Relaxed point defects in In3SSe3 (P-3m1)

Each is one defect in a periodic cell, named by the atoms that it adds and removes. Nearby atoms may have rearranged, and its site needn't be the most stable one. Unless it was free, the lattice is the bulk crystal's, which may come from another functional.

Se in place of one In atom (In41S14Se43, charge -5), loosely relaxed in r2SCAN+rVV10:
98
Lattice="-8.0098 -6.9367 0 -10.0122 3.4683 0 -2.0024 3.4683 -27.6654" pbc="T T T"
In -13.929 3.452 -26.321
In -9.909 3.462 -26.259
In -5.904 3.453 -26.253
In -9.898 -3.486 -26.222
In -15.906 0.001 -26.175
In -11.898 -0.009 -26.22
In -7.886 -0.027 -26.192
Se -11.928 2.33 -25.004
Se -7.912 2.311 -24.98
Se -3.908 2.286 -25.008
Se -13.897 -1.187 -24.949
Se -9.915 -1.175 -24.936
Se -15.865 2.33 -24.933
Se -9.913 5.744 -24.949
Se -7.668 -2.349 -22.503
Se -10.094 1.186 -22.075
Se -12.193 -2.602 -21.965
Se -13.969 0.982 -22.018
Se -6.149 1.112 -21.964
Se -8.093 4.439 -21.97
Se -12.221 4.572 -21.988
In -8.161 -0.314 -20.974
Se -10.339 -3.608 -20.796
In -16.108 -0.121 -20.799
In -11.966 -0.129 -20.659
In -14.185 3.32 -20.638
In -10.158 3.437 -20.509
In -6.224 3.302 -20.386
S -10.02 -1.323 -19.421
S -6.156 -1.338 -19.266
S -18.034 -1.14 -19.239
S -14.017 -1.203 -19.107
S -12.154 2.329 -19.128
S -8.315 2.293 -18.91
S -4.757 1.847 -18.837
In -10.412 -0.389 -17.053
In -18.142 -0.765 -16.857
In -6.126 -0.78 -16.903
In -14.054 -0.894 -16.709
In -11.823 2.247 -16.669
In -4.1 2.551 -16.641
In -8.168 2.622 -16.502
Se -8.274 -1.851 -15.832
Se -2.025 1.347 -15.683
Se -14.137 1.484 -15.609
Se -12.079 -2.072 -15.518
Se -16.13 -1.87 -15.512
Se -6.137 1.359 -15.39
Se -9.963 1.856 -14.847
Se -4.348 2.634 -12.725
Se -12.003 2.053 -12.276
Se -10.028 -1.224 -12.176
Se -6.114 -1.23 -12.158
Se -14.248 -1.141 -12.14
Se -8.361 -4.838 -11.965
Se -7.943 2.217 -12.003
In -12.154 -2.353 -11.109
In -8.103 -2.474 -10.954
In -10.014 1.092 -10.966
In -5.664 1.135 -11.01
In -14.059 1.182 -10.971
In -16.217 -2.374 -10.923
In -2.692 0.878 -10.818
S -11.941 -2.398 -8.671
S -7.901 -2.367 -8.529
S -15.958 -2.317 -8.502
S -9.948 1.095 -8.54
S -5.912 1.123 -8.539
S -13.922 1.164 -8.542
S -1.758 1.101 -8.373
In -13.9 -3.504 -7.122
In -11.892 -0.041 -7.082
In -9.833 -3.582 -6.963
In -5.867 -3.481 -6.983
In -7.892 -0.025 -7.045
In -3.807 0.026 -6.983
In -9.932 3.489 -6.849
Se -13.86 -1.203 -5.699
Se -9.9 -1.204 -5.707
Se -5.871 -1.14 -5.667
Se -7.875 2.294 -5.668
Se -11.926 -4.588 -5.633
Se -11.914 2.206 -5.568
Se -7.81 -4.586 -5.499
Se -9.858 1.172 -2.69
Se -9.881 -5.792 -2.623
Se -15.875 -2.322 -2.598
Se -11.897 -2.33 -2.634
Se -7.884 -2.323 -2.606
Se -3.916 -2.326 -2.643
Se -5.882 1.174 -2.62
In -11.867 0.023 -1.417
In -7.892 0.009 -1.363
In -3.889 -0.009 -1.364
In -13.88 -3.462 -1.297
In -9.9 -3.472 -1.338
In -5.885 -3.478 -1.31
In -9.879 3.453 -1.343

Se in place of one In atom (In41S14Se43, charge -2, atomic moments summing to 0.6 μB), loosely relaxed in r2SCAN+rVV10:
98
Lattice="-8.0098 -6.9367 0 -10.0122 3.4683 0 -2.0024 3.4683 -27.6654" pbc="T T T"
In -10.011 -3.461 -26.226
In -16.022 0.013 -26.228
In -12.015 0.007 -26.227
In -8.014 0.018 -26.228
In -14.021 3.481 -26.237
In -10.014 3.479 -26.227
In -6.006 3.484 -26.231
Se -14.021 -1.14 -24.958
Se -10.011 -1.144 -24.961
Se -16.024 2.331 -24.965
Se -12.023 2.324 -24.967
Se -8.006 2.334 -24.962
Se -4.009 2.324 -24.965
Se -10.012 5.793 -24.957
Se -12.088 -2.355 -21.998
Se -10.047 1.192 -22.013
Se -12.073 4.532 -21.966
Se -8.065 -2.344 -21.931
Se -14.143 1.142 -21.93
Se -6.062 1.148 -21.907
Se -8.081 4.602 -21.875
In -10.084 -3.57 -20.7
In -12.077 0.023 -20.711
In -8.087 0.006 -20.617
In -6.057 3.48 -20.551
In -16.104 -0.023 -20.497
In -14.088 3.449 -20.546
In -10.074 3.435 -20.521
S -10.181 -1.127 -19.243
S -14.044 -1.155 -19.052
S -12.083 2.337 -19.079
S -4.071 2.319 -19.077
S -18.102 -1.154 -19.016
S -6.1 -1.175 -19.013
S -8.098 2.259 -18.985
Se -10.248 -0.357 -17.188
In -11.848 2.009 -16.662
In -13.936 -1.254 -16.628
In -6.116 -1.289 -16.583
In -18.035 -1.121 -16.572
In -3.974 2.338 -16.647
In -8.14 2.136 -16.546
Se -15.976 -2.365 -15.489
Se -11.888 -2.299 -15.483
Se -13.988 1.105 -15.472
Se -5.986 1.1 -15.467
Se -12.043 4.509 -15.545
Se -7.985 -2.401 -15.281
Se -9.994 1.519 -14.876
Se -17.966 -1.189 -12.3
Se -13.971 -1.158 -12.289
Se -9.965 -1.172 -12.308
Se -5.957 -1.161 -12.279
Se -11.996 2.296 -12.263
Se -7.927 2.307 -12.263
Se -3.946 2.301 -12.301
In -15.961 -2.316 -11.051
In -11.962 -2.316 -11.075
In -7.969 -2.334 -11.082
In -9.959 1.147 -11.083
In -1.947 1.148 -11.059
In -13.986 1.15 -11.032
In -5.934 1.152 -11.041
S -11.978 -2.319 -8.665
S -7.968 -2.322 -8.668
S -9.975 1.149 -8.671
S -15.975 -2.313 -8.644
S -13.988 1.145 -8.627
S -5.952 1.149 -8.634
S -1.963 1.151 -8.65
In -13.973 -3.471 -7.085
In -9.968 -3.464 -7.111
In -5.966 -3.467 -7.074
In -11.976 0 -7.092
In -7.974 0.003 -7.09
In -3.969 0.002 -7.067
In -9.972 3.471 -7.098
Se -11.963 -4.61 -5.751
Se -7.974 -4.618 -5.76
Se -9.971 -1.151 -5.763
Se -11.967 2.318 -5.755
Se -7.972 2.318 -5.758
Se -13.97 -1.153 -5.748
Se -5.977 -1.148 -5.743
Se -10.005 -5.772 -2.636
Se -16.015 -2.302 -2.636
Se -12.009 -2.305 -2.638
Se -8.01 -2.303 -2.635
Se -4.003 -2.3 -2.638
Se -10.009 1.166 -2.637
Se -6.004 1.169 -2.636
In -12.014 0.012 -1.354
In -14.014 -3.452 -1.348
In -10.01 -3.457 -1.346
In -6.005 -3.454 -1.349
In -8.007 0.013 -1.349
In -4.001 0.017 -1.349
In -10.007 3.481 -1.346

S in place of one In atom (In41S15Se42, charge +1), loosely relaxed in r2SCAN+rVV10:
98
Lattice="-8.0098 -6.9367 0 -10.0122 3.4683 0 -2.0024 3.4683 -27.6654" pbc="T T T"
In -10.017 -3.478 -26.261
In -8.009 -0.001 -26.272
In -10.024 3.451 -26.271
In -6.023 3.465 -26.264
In -16.001 -0.021 -26.244
In -12.024 0.022 -26.242
In -14.051 3.448 -26.242
Se -10.016 -1.146 -24.996
Se -8.023 2.308 -24.978
Se -4.024 2.305 -24.987
Se -10.007 5.766 -24.99
Se -13.991 -1.171 -24.94
Se -16.056 2.286 -24.939
Se -12.034 2.342 -24.939
Se -11.803 -2.435 -22.057
Se -8.214 -2.433 -22.06
Se -6.082 1.08 -21.993
Se -10.068 1.237 -21.991
Se -7.902 4.597 -21.986
Se -12.004 4.832 -22.046
Se -14.035 1.147 -21.948
S -10.003 -3.462 -21.042
In -16.002 -0.07 -20.577
In -8.111 0.037 -20.582
In -11.982 0.057 -20.572
In -5.98 3.371 -20.578
In -14.087 3.487 -20.587
In -9.938 3.53 -20.586
S -17.904 -1.202 -19.103
S -13.936 -1.187 -19.111
S -6.085 -1.199 -19.118
S -10.042 -1.03 -19.098
S -4.093 2.25 -19.105
S -12.037 2.407 -19.113
S -8.015 2.312 -19.044
In -18.001 -1.164 -16.713
In -14.005 -1.163 -16.699
In -6.045 -1.158 -16.709
In -10.023 -1.115 -16.711
In -12.027 2.342 -16.705
In -4.047 2.306 -16.714
In -8.029 2.318 -16.635
Se -12.006 -2.313 -15.477
Se -8.04 -2.31 -15.482
Se -14.033 1.171 -15.499
Se -2.01 1.188 -15.487
Se -16.001 -2.291 -15.433
Se -6.023 1.138 -15.438
Se -10.053 1.184 -15.43
Se -18.01 -1.164 -12.242
Se -14.003 -1.164 -12.241
Se -9.999 -1.165 -12.242
Se -5.995 -1.167 -12.241
Se -12.006 2.304 -12.241
Se -7.998 2.304 -12.239
Se -3.994 2.303 -12.242
In -16.006 -2.316 -10.985
In -12 -2.318 -10.986
In -7.997 -2.317 -10.984
In -5.995 1.15 -10.985
In -14.007 1.15 -10.982
In -10.003 1.151 -10.987
In -1.99 1.151 -10.986
S -16.012 -2.309 -8.596
S -12.007 -2.308 -8.597
S -8.002 -2.311 -8.596
S -14.009 1.158 -8.594
S -10.004 1.159 -8.599
S -6 1.157 -8.596
S -1.994 1.161 -8.597
In -14.007 -3.46 -7.019
In -10.003 -3.458 -7.019
In -5.998 -3.459 -7.016
In -12.003 0.01 -7.019
In -8.001 0.011 -7.021
In -3.995 0.009 -7.016
In -10.003 3.478 -7.021
Se -12.002 -4.61 -5.698
Se -7.998 -4.612 -5.701
Se -14.003 -1.143 -5.7
Se -10 -1.142 -5.698
Se -5.997 -1.14 -5.699
Se -12.002 2.328 -5.697
Se -7.999 2.326 -5.7
Se -10.01 -5.777 -2.629
Se -16.009 -2.331 -2.631
Se -12.013 -2.321 -2.644
Se -8.011 -2.327 -2.649
Se -4.002 -2.315 -2.649
Se -10.03 1.142 -2.631
Se -6.012 1.148 -2.646
In -14.002 -3.482 -1.368
In -10.012 -3.457 -1.366
In -6.001 -3.473 -1.388
In -12.033 -0.014 -1.366
In -8.014 -0.01 -1.387
In -4.008 -0.001 -1.38
In -10.013 3.462 -1.374

S in place of one In atom (In41S15Se42, charge -1), relaxed in r2SCAN+rVV10:
98
Lattice="-8.0098 -6.9367 0 -10.0122 3.4683 0 -2.0024 3.4683 -27.6654" pbc="T T T"
In -10.012 -3.454 -26.272
In -16.023 0.017 -26.261
In -12.021 0.011 -26.273
In -8.02 0.023 -26.271
In -14.03 3.489 -26.271
In -10.02 3.483 -26.265
In -6.012 3.487 -26.266
Se -14.019 -1.136 -24.989
Se -10.018 -1.138 -24.999
Se -16.034 2.338 -24.995
Se -12.031 2.33 -25.005
Se -8.015 2.337 -24.991
Se -4.008 2.337 -24.997
Se -10.017 5.8 -24.993
Se -14.169 1.244 -21.961
Se -10.077 1.243 -22.022
Se -12.067 4.627 -21.971
Se -8.075 -2.272 -21.917
Se -12.046 -2.247 -21.894
Se -6.016 1.264 -21.932
Se -8.03 4.723 -21.901
In -10.054 -3.5 -20.669
In -12.138 0.147 -20.719
In -8.027 0.116 -20.687
In -14.085 3.54 -20.56
In -10.028 3.536 -20.631
In -16.093 0.077 -20.502
In -6.04 3.577 -20.511
S -9.967 -0.766 -19.111
S -12.053 2.386 -19.119
S -8.033 2.402 -19.074
S -18.106 -1.072 -19.003
S -14.027 -1.077 -18.998
S -6.063 -1.106 -19.01
S -4.018 2.384 -19.01
S -9.486 -0.902 -17.183
In -12.103 2.211 -16.728
In -7.985 2.26 -16.672
In -13.925 -1.282 -16.571
In -6.202 -1.289 -16.594
In -18.052 -1.126 -16.571
In -4.001 2.378 -16.573
Se -10.028 0.91 -15.721
Se -14.04 1.102 -15.45
Se -6.022 1.068 -15.453
Se -12.032 4.501 -15.454
Se -16.051 -2.396 -15.446
Se -12.063 -2.386 -15.259
Se -7.874 -2.513 -15.105
Se -14.006 -1.198 -12.259
Se -9.985 -1.189 -12.263
Se -7.986 2.257 -12.254
Se -3.967 2.252 -12.252
Se -18.006 -1.224 -12.237
Se -5.971 -1.194 -12.247
Se -11.978 2.251 -12.249
In -15.996 -2.363 -11.014
In -11.991 -2.352 -11.044
In -7.986 -2.357 -11.036
In -13.992 1.106 -11.011
In -9.978 1.107 -10.998
In -5.971 1.115 -11.012
In -1.979 1.096 -11
S -16.003 -2.328 -8.616
S -11.999 -2.324 -8.64
S -7.991 -2.325 -8.634
S -13.996 1.147 -8.612
S -9.992 1.147 -8.604
S -5.992 1.146 -8.613
S -1.985 1.136 -8.603
In -13.998 -3.468 -7.061
In -9.994 -3.466 -7.066
In -5.988 -3.466 -7.054
In -11.997 -0.001 -7.051
In -7.997 0.001 -7.049
In -3.987 0.005 -7.039
In -9.993 3.471 -7.03
Se -11.993 -4.61 -5.727
Se -7.992 -4.611 -5.725
Se -13.997 -1.152 -5.73
Se -9.995 -1.156 -5.727
Se -5.991 -1.15 -5.725
Se -11.997 2.313 -5.716
Se -7.983 2.317 -5.72
Se -10.012 -5.775 -2.669
Se -16.017 -2.305 -2.665
Se -12.018 -2.306 -2.666
Se -8.012 -2.304 -2.671
Se -4.008 -2.303 -2.667
Se -10.013 1.16 -2.666
Se -6.008 1.164 -2.661
In -14.017 -3.457 -1.381
In -10.012 -3.458 -1.391
In -6.011 -3.455 -1.389
In -12.02 0.011 -1.388
In -8.011 0.009 -1.384
In -4.005 0.012 -1.384
In -10.012 3.477 -1.391

S in place of one In atom (In41S15Se42, charge -3), loosely relaxed in r2SCAN+rVV10:
98
Lattice="-8.0098 -6.9367 0 -10.0122 3.4683 0 -2.0024 3.4683 -27.6654" pbc="T T T"
In -10.006 -3.456 -26.201
In -16.016 0.013 -26.188
In -12.009 0.011 -26.202
In -8.007 0.021 -26.201
In -14.024 3.489 -26.206
In -10.01 3.483 -26.192
In -6 3.488 -26.211
Se -14.008 -1.14 -24.933
Se -10.005 -1.14 -24.938
Se -16.022 2.335 -24.933
Se -12.026 2.332 -24.949
Se -7.996 2.34 -24.94
Se -4.004 2.336 -24.942
Se -10.011 5.799 -24.926
Se -10.038 1.276 -22.059
Se -12.006 -2.263 -21.904
Se -8.052 -2.274 -21.9
Se -14.081 1.198 -21.914
Se -5.999 1.22 -21.919
Se -12.053 4.618 -21.94
Se -8.026 4.699 -21.901
In -10.029 -3.511 -20.591
In -12.007 0.132 -20.629
In -8.063 0.13 -20.644
In -10.019 3.509 -20.551
In -16.057 0.059 -20.487
In -14.054 3.504 -20.511
In -6.018 3.56 -20.521
S -10.032 -0.936 -19.154
S -12.03 2.385 -19.06
S -8.022 2.368 -19.067
S -18.069 -1.122 -19.022
S -14.008 -1.105 -19.022
S -6.048 -1.138 -19.017
S -4.042 2.356 -19.037
S -10.032 -0.124 -17.272
In -13.974 -1.408 -16.596
In -6.093 -1.4 -16.596
In -18.078 -1.219 -16.565
In -8.297 1.844 -16.645
In -11.778 1.853 -16.644
In -4.034 2.29 -16.59
Se -16.06 -2.562 -15.594
Se -12.09 4.401 -15.573
Se -13.977 0.994 -15.501
Se -6.075 0.991 -15.515
Se -12.002 -2.426 -15.365
Se -8.046 -2.449 -15.368
Se -10.046 1.472 -14.7
Se -9.981 -1.156 -12.383
Se -17.991 -1.195 -12.316
Se -5.992 -1.157 -12.292
Se -14 -1.141 -12.301
Se -12.037 2.306 -12.279
Se -7.932 2.327 -12.294
Se -3.963 2.3 -12.335
In -9.974 1.158 -11.156
In -15.979 -2.309 -11.071
In -11.968 -2.305 -11.138
In -8.016 -2.332 -11.121
In -1.985 1.147 -11.073
In -5.952 1.166 -11.071
In -14.02 1.166 -11.046
S -15.996 -2.302 -8.656
S -11.999 -2.318 -8.712
S -7.984 -2.32 -8.694
S -5.961 1.147 -8.654
S -9.993 1.153 -8.728
S -1.981 1.162 -8.656
S -14.016 1.15 -8.632
In -7.998 0.003 -7.155
In -13.996 -3.467 -7.128
In -9.989 -3.458 -7.146
In -5.984 -3.462 -7.09
In -11.993 0 -7.149
In -3.987 0.005 -7.078
In -9.992 3.476 -7.13
Se -11.985 -4.598 -5.773
Se -7.996 -4.614 -5.778
Se -13.978 -1.153 -5.777
Se -9.991 -1.142 -5.802
Se -6.009 -1.136 -5.763
Se -11.979 2.311 -5.78
Se -7.993 2.314 -5.796
Se -10.003 -5.771 -2.618
Se -16.013 -2.303 -2.611
Se -12.012 -2.303 -2.61
Se -8.009 -2.3 -2.608
Se -4.006 -2.298 -2.622
Se -10.009 1.163 -2.609
Se -6.007 1.172 -2.611
In -14.013 -3.453 -1.311
In -10.01 -3.457 -1.321
In -6.003 -3.453 -1.322
In -12.02 0.016 -1.324
In -8.006 0.016 -1.313
In -3.999 0.018 -1.329
In -10.007 3.481 -1.321

S in place of one In atom (In41S15Se42, charge -5), loosely relaxed in r2SCAN+rVV10:
98
Lattice="-8.0098 -6.9367 0 -10.0122 3.4683 0 -2.0024 3.4683 -27.6654" pbc="T T T"
In -9.946 -3.467 -26.194
In -15.99 0.029 -26.193
In -11.941 -0.009 -26.22
In -13.973 3.439 -26.197
In -9.959 3.486 -26.167
In -5.944 3.456 -26.224
In -7.924 -0.015 -26.137
Se -13.979 -1.151 -24.995
Se -3.944 2.314 -24.953
Se -9.959 -1.158 -24.909
Se -15.939 2.309 -24.854
Se -11.955 2.284 -24.939
Se -7.941 2.332 -24.926
Se -9.959 5.799 -24.9
Se -7.767 -2.241 -22.164
Se -11.775 4.322 -22.182
Se -12.294 -1.876 -22.103
Se -6.03 1.284 -22.038
Se -7.999 4.682 -21.956
Se -13.948 1.218 -21.875
Se -9.878 1.234 -21.903
S -10.879 -3.629 -21.736
In -13.932 3.669 -20.848
In -7.944 -0.101 -20.715
In -16.03 0.079 -20.632
In -6.023 3.569 -20.602
In -11.883 0.201 -20.457
In -9.921 3.564 -20.49
S -3.65 2.682 -19.76
S -17.987 -1.094 -19.126
S -9.981 -1.04 -19.135
S -5.961 -1.032 -19.084
S -14.01 -1.064 -19.024
S -7.923 2.374 -19.002
S -12.005 2.474 -19.004
In -4.289 2.213 -17.182
In -18.139 -1.212 -16.755
In -10.158 -1.149 -16.77
In -6.173 -1.102 -16.689
In -14.103 -1.17 -16.628
In -8.053 2.296 -16.596
In -12.112 2.368 -16.598
Se -12.085 -2.337 -15.528
Se -8.151 -2.343 -15.514
Se -14.16 1.188 -15.453
Se -2.156 1.237 -15.505
Se -16.136 -2.292 -15.398
Se -10.107 1.147 -15.442
Se -6.186 1.08 -15.287
Se -4.45 2.615 -12.729
Se -12.029 2.028 -12.358
Se -10.083 -1.253 -12.187
Se -14.306 -1.154 -12.152
Se -6.16 -1.245 -12.174
Se -8.078 2.21 -12.084
Se -8.428 -4.845 -12.004
In -12.215 -2.373 -11.113
In -5.796 1.138 -11.063
In -8.149 -2.495 -10.971
In -16.293 -2.388 -10.953
In -10.1 1.063 -10.974
In -14.083 1.178 -11.017
In -2.753 0.854 -10.836
S -11.986 -2.391 -8.687
S -7.946 -2.363 -8.551
S -9.984 1.099 -8.56
S -5.975 1.139 -8.607
S -13.934 1.165 -8.591
S -16.003 -2.322 -8.538
S -1.801 1.101 -8.379
In -13.942 -3.504 -7.141
In -11.923 -0.043 -7.092
In -7.935 -0.023 -7.065
In -9.885 -3.574 -6.963
In -5.913 -3.48 -7.031
In -3.846 0.02 -7.008
In -9.96 3.489 -6.846
Se -11.977 -4.604 -5.653
Se -13.912 -1.196 -5.737
Se -9.935 -1.2 -5.709
Se -5.908 -1.145 -5.708
Se -7.901 2.285 -5.679
Se -11.957 2.213 -5.594
Se -7.856 -4.578 -5.525
Se -9.946 -5.805 -2.628
Se -15.951 -2.309 -2.599
Se -11.948 -2.321 -2.602
Se -7.922 -2.307 -2.563
Se -3.954 -2.345 -2.595
Se -9.93 1.148 -2.607
Se -5.951 1.155 -2.587
In -13.957 -3.458 -1.306
In -9.945 -3.492 -1.332
In -5.933 -3.484 -1.265
In -11.936 -0.001 -1.312
In -7.949 0.008 -1.28
In -3.941 -0.014 -1.337
In -9.944 3.465 -1.319

S in place of one In atom (In41S15Se42, charge -2, atomic moments summing to 0.6 μB), loosely relaxed in r2SCAN+rVV10:
98
Lattice="-8.0098 -6.9367 0 -10.0122 3.4683 0 -2.0024 3.4683 -27.6654" pbc="T T T"
In -10.018 -3.461 -26.228
In -16.028 0.015 -26.228
In -12.025 0.008 -26.238
In -8.024 0.021 -26.236
In -14.029 3.48 -26.236
In -10.022 3.481 -26.229
In -6.01 3.483 -26.236
Se -14.027 -1.141 -24.962
Se -10.022 -1.142 -24.967
Se -16.037 2.335 -24.967
Se -12.03 2.322 -24.97
Se -8.013 2.337 -24.967
Se -4.015 2.324 -24.966
Se -10.018 5.795 -24.956
Se -12.109 -2.328 -21.977
Se -10.047 1.216 -22.003
Se -12.091 4.553 -21.959
Se -8.109 -2.309 -21.883
Se -14.182 1.174 -21.933
Se -6.073 1.194 -21.896
Se -8.099 4.627 -21.859
In -10.121 -3.558 -20.669
In -12.116 0.073 -20.728
In -8.081 0.05 -20.596
In -16.133 0.001 -20.478
In -14.112 3.48 -20.543
In -10.092 3.462 -20.511
In -6.078 3.517 -20.518
S -10.249 -1.037 -19.204
S -12.085 2.345 -19.085
S -4.071 2.35 -19.051
S -18.113 -1.136 -19.003
S -14.063 -1.134 -19.033
S -6.1 -1.146 -19.011
S -8.109 2.267 -18.955
S -10.391 -0.456 -17.302
In -11.78 1.925 -16.694
In -13.899 -1.256 -16.612
In -6.087 -1.272 -16.575
In -18.016 -1.108 -16.552
In -3.908 2.339 -16.616
In -8.081 2.18 -16.513
Se -11.991 4.465 -15.557
Se -15.956 -2.339 -15.461
Se -13.956 1.113 -15.48
Se -5.936 1.11 -15.456
Se -11.883 -2.311 -15.438
Se -8.018 -2.345 -15.338
Se -9.941 1.435 -14.935
Se -17.954 -1.176 -12.306
Se -13.955 -1.153 -12.288
Se -9.949 -1.165 -12.31
Se -5.942 -1.156 -12.287
Se -11.973 2.301 -12.275
Se -7.916 2.313 -12.271
Se -3.93 2.306 -12.304
In -15.951 -2.309 -11.058
In -11.944 -2.312 -11.077
In -7.952 -2.323 -11.085
In -9.943 1.153 -11.085
In -1.931 1.152 -11.064
In -13.965 1.16 -11.041
In -5.921 1.158 -11.05
S -15.973 -2.31 -8.65
S -11.976 -2.317 -8.667
S -7.965 -2.318 -8.671
S -9.972 1.154 -8.673
S -1.959 1.152 -8.656
S -13.984 1.149 -8.633
S -5.952 1.151 -8.641
In -13.975 -3.47 -7.09
In -9.97 -3.463 -7.117
In -5.967 -3.467 -7.084
In -11.977 0.002 -7.092
In -7.977 0.003 -7.099
In -3.969 0.003 -7.073
In -9.973 3.474 -7.101
Se -11.965 -4.609 -5.755
Se -7.975 -4.614 -5.764
Se -13.973 -1.152 -5.753
Se -9.972 -1.152 -5.766
Se -5.977 -1.146 -5.751
Se -11.967 2.321 -5.757
Se -7.973 2.318 -5.762
Se -10.009 -5.779 -2.643
Se -16.02 -2.309 -2.641
Se -12.017 -2.311 -2.64
Se -8.013 -2.305 -2.643
Se -4.007 -2.306 -2.641
Se -10.013 1.159 -2.637
Se -6.009 1.163 -2.639
In -10.013 -3.462 -1.358
In -6.012 -3.459 -1.357
In -12.019 0.005 -1.355
In -8.01 0.008 -1.351
In -4.004 0.011 -1.355
In -10.012 3.475 -1.35
In -14.02 -3.46 -1.349

S in place of one In atom (In41S15Se42, charge -4, atomic moments summing to 0.6 μB), loosely relaxed in r2SCAN+rVV10:
98
Lattice="-8.0098 -6.9367 0 -10.0122 3.4683 0 -2.0024 3.4683 -27.6654" pbc="T T T"
In -11.931 -0.012 -26.282
In -13.952 3.466 -26.276
In -5.935 3.463 -26.265
In -9.935 -3.465 -26.243
In -15.957 0.022 -26.233
In -7.922 0 -26.226
In -9.943 3.483 -26.235
Se -13.944 -1.151 -25.007
Se -9.94 -1.147 -24.975
Se -15.921 2.333 -24.953
Se -11.95 2.294 -25.012
Se -7.935 2.327 -24.977
Se -3.934 2.318 -24.99
Se -9.941 5.795 -24.958
Se -7.756 -2.168 -22.166
Se -11.923 4.407 -22.177
Se -12.131 -2.111 -22.099
Se -5.988 1.265 -21.97
Se -7.947 4.67 -21.962
Se -13.93 1.18 -21.877
Se -9.948 1.264 -21.93
S -10.614 -3.524 -21.32
In -7.974 -0.037 -20.693
In -16.047 0.081 -20.657
In -13.966 3.61 -20.682
In -9.937 3.596 -20.557
In -11.905 0.163 -20.468
In -5.998 3.528 -20.539
S -3.74 2.595 -19.415
S -17.997 -1.098 -19.171
S -5.978 -1.053 -19.064
S -9.995 -0.997 -19.125
S -14 -1.074 -19.048
S -7.955 2.354 -19.021
S -12.013 2.466 -19.024
In -4.38 2.21 -16.972
In -18.169 -1.217 -16.795
In -10.179 -1.148 -16.757
In -6.173 -1.126 -16.664
In -14.109 -1.176 -16.644
In -8.091 2.274 -16.612
In -12.139 2.361 -16.614
Se -8.174 -2.365 -15.536
Se -12.107 -2.337 -15.5
Se -2.186 1.235 -15.527
Se -16.16 -2.301 -15.448
Se -14.162 1.171 -15.449
Se -10.144 1.154 -15.443
Se -6.257 1.05 -15.243
Se -4.393 2.605 -12.71
Se -12.001 2.024 -12.325
Se -10.063 -1.254 -12.165
Se -6.149 -1.266 -12.156
Se -14.293 -1.169 -12.142
Se -8.414 -4.867 -11.98
Se -8.015 2.192 -12.044
In -12.198 -2.371 -11.098
In -10.054 1.061 -10.951
In -5.716 1.099 -11.019
In -14.067 1.161 -11
In -8.137 -2.513 -10.946
In -16.272 -2.405 -10.928
In -2.727 0.837 -10.819
S -11.996 -2.376 -8.672
S -13.949 1.171 -8.577
S -5.982 1.151 -8.569
S -7.957 -2.351 -8.534
S -16.012 -2.311 -8.517
S -9.989 1.119 -8.54
S -1.825 1.127 -8.378
In -13.956 -3.487 -7.12
In -11.944 -0.023 -7.087
In -9.903 -3.547 -6.967
In -5.934 -3.464 -7.014
In -7.953 -0.005 -7.034
In -3.873 0.044 -7.012
In -9.973 3.499 -6.854
Se -11.983 -4.587 -5.652
Se -13.927 -1.176 -5.731
Se -9.958 -1.182 -5.701
Se -5.922 -1.13 -5.697
Se -7.917 2.303 -5.665
Se -11.972 2.238 -5.605
Se -7.88 -4.572 -5.531
Se -9.939 -5.801 -2.659
Se -3.952 -2.33 -2.652
Se -9.928 1.156 -2.657
Se -15.941 -2.316 -2.63
Se -11.955 -2.318 -2.644
Se -7.931 -2.3 -2.625
Se -5.942 1.156 -2.63
In -9.944 -3.48 -1.392
In -11.939 0.009 -1.387
In -3.935 -0.011 -1.381
In -9.938 3.463 -1.365
In -13.947 -3.467 -1.346
In -5.937 -3.472 -1.344
In -7.945 0.011 -1.346
